Relaxed structures from a DFT study of Pt on Ru's site at the prismatic ⟨a⟩ edge dislocation in Ru (P63/mmc)

They can include metastable forms and reference structures, such as a clean host or a free molecule. Learned potentials proposed many of the starting structures, and made any amorphous part.

The defect in the dipole's cell (PtRu647), relaxed in PBEsol with the first 420 atoms held:
648
Lattice="36.5623 0 0 1.2785 27.9945 0 0 0 8.4954" pbc="T T T"
Ru 24.765 1.202 0.001
Ru 27.54 1.221 0.001
Ru 21.99 1.262 0.001
Ru 30.333 1.317 0.001
Ru 19.19 1.385 0.001
Ru 33.139 1.44 0.001
Ru 16.396 1.511 0.001
Ru 13.59 1.647 0.001
Ru 35.95 1.571 0.001
Ru 2.203 1.706 0.001
Ru 5.069 1.844 0.001
Ru 10.767 1.772 0.001
Ru 7.897 1.909 0.001
Ru 26.142 3.534 0.001
Ru 20.654 3.629 0.001
Ru 23.401 3.554 0.001
Ru 28.887 3.576 0.001
Ru 17.89 3.741 0.001
Ru 31.65 3.666 0.001
Ru 34.426 3.784 0.001
Ru 0.657 3.914 0.001
Ru 15.121 3.865 0.001
Ru 12.313 3.998 0.001
Ru 3.474 4.056 0.001
Ru 9.509 4.143 0.001
Ru 6.395 4.243 0.001
Ru 22.066 5.915 0.001
Ru 24.777 5.869 0.001
Ru 27.488 5.876 0.001
Ru 30.207 5.932 0.001
Ru 19.352 6 0.001
Ru 32.933 6.026 0.001
Ru 16.627 6.112 0.001
Ru 35.669 6.143 0.001
Ru 13.882 6.231 0.001
Ru 1.887 6.271 0.001
Ru 4.671 6.44 0
Ru 8.126 6.424 0.002
Ru 11.076 6.373 0.001
Ru 20.774 8.295 0.001
Ru 18.115 8.397 0.001
Ru 34.137 8.417 0.001
Ru 15.479 8.521 0.001
Ru 36.764 8.554 0.001
Ru 2.775 8.739 0.001
Ru 12.884 8.674 0.001
Ru 5.314 8.927 0
Ru 10.343 8.872 0.001
Ru 7.816 8.973 0
Ru 16.89 10.828 0.001
Ru 1.378 11.002 0.001
Ru 14.286 10.968 0.001
Ru 11.699 11.111 0
Ru 3.963 11.15 0
Ru 9.12 11.232 0
Ru 6.54 11.268 0
Ru 15.657 13.281 0.001
Ru 2.6 13.446 0.001
Ru 13.059 13.422 0.001
Ru 10.453 13.534 0
Ru 5.211 13.555 0
Ru 7.834 13.588 0
Ru 14.404 15.726 0.001
Ru 3.868 15.844 0.001
Ru 11.784 15.834 0.001
Ru 6.508 15.903 0
Ru 9.151 15.898 0
Ru 15.769 18.034 0.001
Ru 2.503 18.141 0.001
Ru 13.133 18.141 0.001
Ru 5.159 18.216 0.001
Ru 7.822 18.243 0
Ru 10.483 18.217 0.001
Ru 17.189 20.329 0.001
Ru 1.092 20.422 0.001
Ru 14.523 20.439 0.001
Ru 3.776 20.514 0.001
Ru 11.845 20.524 0.001
Ru 6.469 20.566 0.001
Ru 9.158 20.57 0.001
Ru 15.982 22.708 0.001
Ru 2.343 22.786 0.001
Ru 13.249 22.813 0.001
Ru 5.077 22.868 0.001
Ru 7.804 22.904 0.001
Ru 10.526 22.884 0.001
Ru 20.261 24.809 0.001
Ru 17.467 24.945 0.001
Ru 34.643 24.894 0.001
Ru 37.432 25.022 0.001
Ru 3.651 25.136 0.001
Ru 14.694 25.067 0.001
Ru 6.417 25.216 0.001
Ru 9.171 25.229 0.001
Ru 11.925 25.176 0.001
Ru 21.782 27.03 0.001
Ru 33.114 27.098 0.001
Ru 18.981 27.157 0.001
Ru 35.924 27.229 0.001
Ru 16.175 27.292 0.001
Ru 2.173 27.36 0.001
Ru 13.38 27.418 0.001
Ru 4.981 27.483 0.001
Ru 10.567 27.534 0.001
Ru 7.786 27.562 0.001
Ru 26.152 0.435 2.125
Ru 23.372 0.461 2.125
Ru 28.958 0.516 2.125
Ru 20.559 0.578 2.125
Ru 31.766 0.639 2.125
Ru 17.763 0.703 2.125
Ru 14.957 0.839 2.125
Ru 34.579 0.771 2.125
Ru 0.827 0.902 2.125
Ru 3.659 1.037 2.125
Ru 12.157 0.965 2.125
Ru 6.496 1.134 2.125
Ru 9.307 1.102 2.125
Ru 22.014 2.82 2.125
Ru 24.768 2.768 2.125
Ru 27.522 2.782 2.125
Ru 19.245 2.928 2.125
Ru 30.288 2.863 2.125
Ru 16.472 3.05 2.125
Ru 33.07 2.978 2.125
Ru 35.86 3.106 2.125
Ru 2.108 3.243 2.125
Ru 13.678 3.187 2.125
Ru 10.872 3.315 2.124
Ru 4.968 3.399 2.125
Ru 7.934 3.515 2.124
Ru 23.413 5.112 2.125
Ru 26.134 5.093 2.125
Ru 28.861 5.13 2.125
Ru 20.689 5.183 2.125
Ru 31.595 5.213 2.125
Ru 17.957 5.288 2.125
Ru 34.339 5.323 2.125
Ru 0.541 5.446 2.125
Ru 15.217 5.404 2.125
Ru 12.43 5.527 2.125
Ru 3.346 5.568 2.125
Ru 6.318 5.638 2.125
Ru 9.603 5.611 2.124
Ru 22.092 7.472 2.125
Ru 19.414 7.556 2.125
Ru 16.748 7.666 2.125
Ru 35.508 7.695 2.125
Ru 1.57 7.84 2.125
Ru 14.112 7.795 2.125
Ru 4.108 8.04 2.125
Ru 6.596 8.019 2.122
Ru 11.534 7.96 2.124
Ru 9.025 8.075 2.125
Ru 18.169 9.961 2.125
Ru 15.552 10.085 2.125
Ru 36.681 10.11 2.125
Ru 12.957 10.219 2.124
Ru 2.706 10.267 2.124
Ru 5.28 10.43 2.124
Ru 10.38 10.374 2.124
Ru 7.823 10.495 2.124
Ru 16.926 12.399 2.125
Ru 14.328 12.541 2.125
Ru 1.331 12.571 2.125
Ru 3.927 12.704 2.124
Ru 11.735 12.678 2.124
Ru 6.529 12.803 2.124
Ru 9.135 12.777 2.124
Ru 15.679 14.852 2.125
Ru 2.579 14.997 2.124
Ru 13.073 14.981 2.124
Ru 5.198 15.096 2.124
Ru 7.83 15.126 2.124
Ru 10.457 15.081 2.124
Ru 14.427 17.294 2.125
Ru 3.847 17.399 2.124
Ru 11.796 17.395 2.124
Ru 6.497 17.454 2.124
Ru 9.149 17.451 2.124
Ru 15.822 19.598 2.125
Ru 2.46 19.695 2.125
Ru 13.163 19.7 2.124
Ru 5.136 19.769 2.124
Ru 7.815 19.795 2.124
Ru 10.493 19.772 2.124
Ru 17.312 21.883 2.125
Ru 1.005 21.973 2.125
Ru 14.585 21.995 2.125
Ru 3.73 22.066 2.125
Ru 6.45 22.121 2.124
Ru 9.16 22.127 2.124
Ru 11.872 22.081 2.124
Ru 18.818 24.131 2.125
Ru 36.076 24.216 2.125
Ru 2.289 24.333 2.125
Ru 16.049 24.255 2.125
Ru 5.052 24.422 2.124
Ru 10.537 24.442 2.125
Ru 13.284 24.367 2.125
Ru 7.796 24.463 2.124
Ru 20.35 26.348 2.125
Ru 34.553 26.429 2.125
Ru 17.544 26.485 2.125
Ru 14.748 26.611 2.125
Ru 37.363 26.559 2.125
Ru 3.606 26.682 2.125
Ru 11.949 26.733 2.125
Ru 6.4 26.777 2.125
Ru 9.174 26.795 2.124
Ru 24.765 1.202 4.249
Ru 27.54 1.221 4.249
Ru 21.99 1.262 4.249
Ru 30.333 1.317 4.249
Ru 19.19 1.385 4.249
Ru 33.139 1.44 4.249
Ru 16.396 1.511 4.249
Ru 13.59 1.647 4.249
Ru 35.95 1.571 4.249
Ru 2.203 1.706 4.249
Ru 5.069 1.844 4.248
Ru 10.767 1.772 4.249
Ru 7.897 1.909 4.248
Ru 26.142 3.534 4.249
Ru 20.654 3.629 4.249
Ru 23.401 3.554 4.249
Ru 28.887 3.576 4.249
Ru 17.89 3.741 4.249
Ru 31.65 3.666 4.249
Ru 34.426 3.784 4.249
Ru 0.657 3.914 4.249
Ru 15.121 3.864 4.249
Ru 12.313 3.998 4.249
Ru 3.474 4.056 4.248
Ru 9.509 4.143 4.249
Ru 6.395 4.243 4.249
Ru 22.066 5.915 4.249
Ru 24.777 5.869 4.249
Ru 27.488 5.876 4.249
Ru 30.207 5.932 4.249
Ru 19.352 6 4.249
Ru 32.933 6.026 4.249
Ru 16.627 6.112 4.249
Ru 35.669 6.143 4.249
Ru 13.882 6.231 4.248
Ru 1.887 6.271 4.248
Ru 4.671 6.439 4.248
Ru 8.126 6.424 4.25
Ru 11.076 6.373 4.249
Ru 20.774 8.295 4.249
Ru 18.115 8.397 4.249
Ru 34.137 8.417 4.249
Ru 15.479 8.521 4.249
Ru 36.764 8.554 4.249
Ru 2.775 8.739 4.248
Ru 12.884 8.674 4.248
Ru 5.314 8.927 4.248
Ru 10.343 8.872 4.249
Ru 7.816 8.973 4.247
Ru 16.89 10.828 4.249
Ru 1.378 11.002 4.248
Ru 14.286 10.968 4.249
Ru 11.699 11.111 4.248
Ru 3.963 11.15 4.248
Ru 9.12 11.232 4.248
Ru 6.54 11.268 4.248
Ru 15.657 13.281 4.249
Ru 2.6 13.446 4.248
Ru 13.059 13.422 4.248
Ru 10.453 13.534 4.248
Ru 5.211 13.555 4.248
Ru 7.834 13.588 4.248
Ru 14.404 15.726 4.248
Ru 3.868 15.844 4.248
Ru 11.784 15.834 4.248
Ru 6.508 15.903 4.248
Ru 9.151 15.898 4.248
Ru 15.769 18.034 4.249
Ru 2.503 18.141 4.248
Ru 13.133 18.141 4.248
Ru 5.159 18.216 4.248
Ru 7.822 18.243 4.248
Ru 10.483 18.217 4.248
Ru 17.189 20.329 4.249
Ru 1.092 20.422 4.249
Ru 14.523 20.439 4.248
Ru 3.776 20.514 4.248
Ru 11.845 20.524 4.248
Ru 6.469 20.566 4.248
Ru 9.158 20.57 4.248
Ru 15.982 22.708 4.249
Ru 2.343 22.786 4.249
Ru 13.249 22.813 4.248
Ru 5.077 22.868 4.248
Ru 7.804 22.904 4.248
Ru 10.526 22.884 4.248
Ru 20.261 24.809 4.249
Ru 17.467 24.945 4.249
Ru 34.643 24.894 4.249
Ru 37.432 25.022 4.249
Ru 3.651 25.136 4.249
Ru 14.694 25.067 4.249
Ru 6.417 25.216 4.248
Ru 9.171 25.229 4.248
Ru 11.925 25.176 4.248
Ru 21.782 27.03 4.249
Ru 33.114 27.098 4.249
Ru 18.981 27.157 4.249
Ru 35.924 27.229 4.249
Ru 16.175 27.292 4.249
Ru 2.173 27.36 4.249
Ru 13.38 27.418 4.249
Ru 4.981 27.483 4.249
Ru 10.567 27.534 4.248
Ru 7.786 27.562 4.248
Ru 26.152 0.435 6.373
Ru 23.372 0.461 6.373
Ru 28.958 0.516 6.373
Ru 20.559 0.578 6.373
Ru 31.766 0.639 6.373
Ru 17.763 0.703 6.373
Ru 14.957 0.839 6.372
Ru 34.579 0.771 6.373
Ru 0.827 0.902 6.372
Ru 3.659 1.037 6.372
Ru 12.157 0.965 6.373
Ru 6.496 1.134 6.372
Ru 9.307 1.102 6.372
Ru 22.014 2.82 6.373
Ru 24.768 2.768 6.373
Ru 27.522 2.782 6.373
Ru 19.245 2.928 6.373
Ru 30.288 2.863 6.373
Ru 16.472 3.05 6.373
Ru 33.07 2.978 6.373
Ru 35.86 3.106 6.372
Ru 2.108 3.243 6.372
Ru 13.678 3.187 6.373
Ru 10.872 3.315 6.372
Ru 4.968 3.399 6.372
Ru 7.934 3.515 6.372
Ru 23.413 5.112 6.373
Ru 26.134 5.093 6.373
Ru 28.861 5.13 6.373
Ru 20.689 5.183 6.373
Ru 31.595 5.213 6.373
Ru 17.957 5.288 6.373
Ru 34.339 5.323 6.372
Ru 0.541 5.446 6.372
Ru 15.217 5.404 6.373
Ru 12.43 5.527 6.373
Ru 3.346 5.568 6.373
Ru 6.318 5.638 6.373
Ru 9.602 5.611 6.372
Ru 22.092 7.472 6.373
Ru 19.414 7.556 6.373
Ru 16.748 7.666 6.373
Ru 35.508 7.695 6.373
Ru 1.57 7.84 6.373
Ru 14.112 7.795 6.372
Ru 4.108 8.04 6.372
Ru 6.596 8.019 6.37
Ru 11.534 7.96 6.372
Ru 9.025 8.075 6.372
Ru 18.169 9.961 6.373
Ru 15.552 10.085 6.372
Ru 36.681 10.11 6.372
Ru 12.957 10.219 6.372
Ru 2.706 10.267 6.372
Ru 5.28 10.43 6.371
Ru 10.38 10.374 6.372
Ru 7.823 10.495 6.371
Ru 16.926 12.399 6.372
Ru 14.328 12.541 6.372
Ru 1.331 12.571 6.372
Ru 3.927 12.704 6.372
Ru 11.735 12.678 6.372
Ru 6.529 12.803 6.371
Ru 9.135 12.777 6.371
Ru 15.679 14.852 6.372
Ru 2.579 14.997 6.372
Ru 13.073 14.981 6.372
Ru 5.198 15.096 6.371
Ru 7.83 15.126 6.372
Ru 10.457 15.081 6.371
Ru 14.427 17.294 6.372
Ru 3.847 17.399 6.372
Ru 11.796 17.395 6.372
Ru 6.497 17.454 6.372
Ru 9.149 17.451 6.372
Ru 15.822 19.598 6.372
Ru 2.46 19.695 6.372
Ru 13.163 19.7 6.372
Ru 5.136 19.769 6.372
Ru 7.815 19.795 6.372
Ru 10.493 19.772 6.372
Ru 17.312 21.883 6.372
Ru 1.005 21.973 6.372
Ru 14.585 21.995 6.372
Ru 3.73 22.066 6.372
Ru 6.45 22.121 6.372
Ru 9.16 22.127 6.372
Ru 11.872 22.081 6.372
Ru 18.818 24.131 6.372
Ru 36.076 24.216 6.373
Ru 2.289 24.333 6.372
Ru 16.049 24.255 6.372
Ru 5.052 24.422 6.372
Ru 10.537 24.442 6.372
Ru 13.284 24.367 6.372
Ru 7.796 24.463 6.372
Ru 20.35 26.348 6.372
Ru 34.553 26.429 6.373
Ru 17.544 26.485 6.372
Ru 14.748 26.611 6.372
Ru 37.363 26.559 6.372
Ru 3.606 26.682 6.372
Ru 11.949 26.733 6.372
Ru 6.4 26.777 6.372
Ru 9.174 26.795 6.372
Ru 23.445 8.223 0.001
Ru 26.122 8.201 0.001
Ru 28.802 8.228 0.001
Ru 31.477 8.303 0.001
Ru 24.787 10.544 0.002
Ru 27.44 10.54 0.002
Ru 22.142 10.6 0.002
Ru 30.09 10.598 0.002
Ru 19.509 10.701 0.001
Ru 32.725 10.704 0.002
Ru 35.343 10.842 0.001
Ru 23.478 12.915 0.001
Ru 26.105 12.866 -0.001
Ru 28.74 12.897 0
Ru 20.863 13.014 0.002
Ru 31.358 13.003 0.001
Ru 18.256 13.143 0.001
Ru 33.964 13.14 0.001
Ru 36.563 13.297 0.001
Ru 24.8 15.218 -0.001
Ru 22.2 15.317 0.001
Ru 30.01 15.295 0
Ru 32.605 15.428 0.001
Ru 19.608 15.453 0.002
Ru 17.011 15.595 0.001
Ru 35.2 15.591 0.002
Ru 1.246 15.732 0.001
Ru 23.553 17.621 0.001
Ru 31.234 17.733 0
Ru 20.979 17.775 0.002
Ru 18.384 17.91 0.001
Ru 33.818 17.889 0.002
Ru 36.431 18.025 0.001
Ru 24.908 19.926 0.007
Ru 22.4 20.036 0.001
Ru 29.829 19.963 0.002
Ru 19.823 20.199 0.002
Ru 32.369 20.161 0.001
Ru 34.993 20.304 0.001
Ru 24.331 22.388 0.002
Ru 27.638 22.353 0.003
Ru 30.598 22.434 0.001
Ru 21.507 22.469 0.001
Ru 18.721 22.591 0.001
Ru 33.401 22.554 0.001
Ru 36.163 22.677 0.001
Ru 26.011 24.475 0.002
Ru 28.973 24.602 0.002
Ru 23.062 24.683 0.001
Ru 31.836 24.758 0.001
Ru 24.634 26.891 0.001
Ru 27.443 26.862 0.001
Ru 30.282 26.962 0.001
Ru 24.779 7.426 2.125
Ru 27.47 7.431 2.125
Ru 30.161 7.484 2.125
Ru 32.846 7.577 2.125
Ru 23.451 9.776 2.125
Ru 26.114 9.752 2.125
Ru 28.779 9.78 2.125
Ru 20.803 9.855 2.125
Ru 31.435 9.855 2.125
Ru 34.069 9.975 2.125
Ru 24.788 12.102 2.125
Ru 27.43 12.091 2.126
Ru 22.153 12.161 2.125
Ru 30.066 12.158 2.125
Ru 19.533 12.269 2.125
Ru 32.691 12.266 2.125
Ru 35.298 12.409 2.125
Ru 26.096 14.386 2.126
Ru 28.73 14.422 2.126
Ru 23.482 14.463 2.126
Ru 20.877 14.573 2.125
Ru 31.336 14.555 2.125
Ru 18.279 14.713 2.125
Ru 33.936 14.703 2.125
Ru 36.534 14.859 2.125
Pt 27.398 16.717 2.126
Ru 24.803 16.772 2.126
Ru 22.242 16.883 2.125
Ru 29.988 16.861 2.126
Ru 19.647 17.028 2.125
Ru 32.555 16.998 2.125
Ru 17.047 17.166 2.125
Ru 35.159 17.158 2.125
Ru 1.211 17.294 2.125
Ru 26.126 19.043 2.126
Ru 23.593 19.122 2.125
Ru 28.617 19.095 2.126
Ru 21.054 19.322 2.125
Ru 31.162 19.261 2.125
Ru 33.734 19.447 2.125
Ru 18.457 19.473 2.125
Ru 36.362 19.582 2.125
Ru 22.86 21.622 2.124
Ru 25.797 21.578 2.124
Ru 29.294 21.556 2.125
Ru 32.058 21.731 2.125
Ru 20.054 21.764 2.125
Ru 34.834 21.856 2.125
Ru 27.554 23.751 2.124
Ru 24.423 23.858 2.124
Ru 21.625 23.997 2.125
Ru 30.47 23.951 2.125
Ru 33.285 24.086 2.125
Ru 26.045 26.083 2.125
Ru 23.171 26.224 2.125
Ru 28.87 26.155 2.125
Ru 31.739 26.294 2.125
Ru 23.445 8.223 4.249
Ru 26.122 8.201 4.249
Ru 28.802 8.228 4.249
Ru 31.477 8.303 4.249
Ru 24.786 10.544 4.248
Ru 27.44 10.54 4.249
Ru 22.142 10.6 4.248
Ru 30.09 10.598 4.248
Ru 19.509 10.701 4.249
Ru 32.725 10.704 4.248
Ru 35.343 10.842 4.249
Ru 23.478 12.915 4.25
Ru 20.863 13.014 4.249
Ru 31.358 13.003 4.25
Ru 18.256 13.143 4.249
Ru 33.964 13.14 4.249
Ru 36.563 13.297 4.249
Ru 32.605 15.428 4.25
Ru 19.608 15.453 4.248
Ru 17.011 15.595 4.249
Ru 35.2 15.59 4.248
Ru 1.246 15.732 4.248
Ru 23.553 17.62 4.25
Ru 20.979 17.775 4.249
Ru 18.384 17.91 4.249
Ru 33.818 17.889 4.248
Ru 36.431 18.025 4.249
Ru 24.908 19.926 4.244
Ru 29.829 19.963 4.248
Ru 19.823 20.199 4.248
Ru 32.369 20.161 4.249
Ru 34.993 20.304 4.249
Ru 24.331 22.388 4.248
Ru 27.639 22.353 4.245
Ru 30.598 22.434 4.248
Ru 21.507 22.469 4.249
Ru 18.721 22.591 4.249
Ru 33.401 22.554 4.249
Ru 36.163 22.677 4.249
Ru 26.011 24.475 4.25
Ru 28.973 24.602 4.248
Ru 23.062 24.683 4.25
Ru 31.836 24.757 4.25
Ru 24.633 26.891 4.249
Ru 27.443 26.862 4.249
Ru 30.282 26.962 4.249
Ru 26.105 12.866 4.252
Ru 28.741 12.897 4.252
Ru 24.8 15.218 4.252
Ru 27.406 15.181 4.275
Ru 22.2 15.317 4.25
Ru 30.01 15.295 4.252
Ru 26.109 17.508 4.275
Ru 28.66 17.579 4.274
Ru 31.234 17.733 4.251
Ru 22.4 20.036 4.25
Ru 27.337 19.984 4.277
Ru 24.779 7.426 6.373
Ru 27.47 7.431 6.373
Ru 30.161 7.484 6.373
Ru 32.846 7.577 6.373
Ru 23.452 9.777 6.373
Ru 26.114 9.753 6.373
Ru 28.779 9.78 6.373
Ru 20.803 9.854 6.373
Ru 31.434 9.857 6.373
Ru 34.069 9.974 6.373
Ru 24.784 12.096 6.373
Ru 27.43 12.09 6.373
Ru 22.151 12.161 6.373
Ru 30.07 12.152 6.373
Ru 19.533 12.269 6.373
Ru 32.692 12.266 6.373
Ru 35.299 12.409 6.373
Ru 26.1 14.402 6.373
Ru 28.729 14.436 6.373
Ru 23.483 14.461 6.373
Ru 20.876 14.572 6.373
Ru 31.336 14.554 6.373
Ru 18.279 14.713 6.373
Ru 33.937 14.702 6.373
Ru 36.534 14.859 6.373
Ru 27.397 16.729 6.374
Ru 24.81 16.767 6.373
Ru 22.235 16.884 6.373
Ru 29.977 16.853 6.374
Ru 19.649 17.027 6.373
Ru 32.561 16.997 6.373
Ru 17.047 17.166 6.373
Ru 35.157 17.157 6.373
Ru 1.212 17.294 6.372
Ru 26.113 19.025 6.374
Ru 23.589 19.124 6.373
Ru 28.625 19.074 6.374
Ru 21.051 19.32 6.373
Ru 31.165 19.262 6.373
Ru 33.736 19.446 6.373
Ru 18.457 19.473 6.373
Ru 36.363 19.582 6.373
Ru 22.861 21.623 6.372
Ru 25.804 21.572 6.371
Ru 29.285 21.557 6.373
Ru 32.056 21.731 6.373
Ru 20.054 21.764 6.373
Ru 34.834 21.856 6.373
Ru 27.553 23.749 6.372
Ru 24.427 23.855 6.372
Ru 30.466 23.947 6.373
Ru 21.625 23.997 6.372
Ru 33.285 24.086 6.373
Ru 26.045 26.083 6.373
Ru 23.171 26.224 6.373
Ru 28.87 26.154 6.373
Ru 31.739 26.294 6.373
Ru 27.406 15.181 8.473
Ru 26.108 17.508 8.472
Ru 28.66 17.579 8.474
Ru 27.337 19.985 8.476
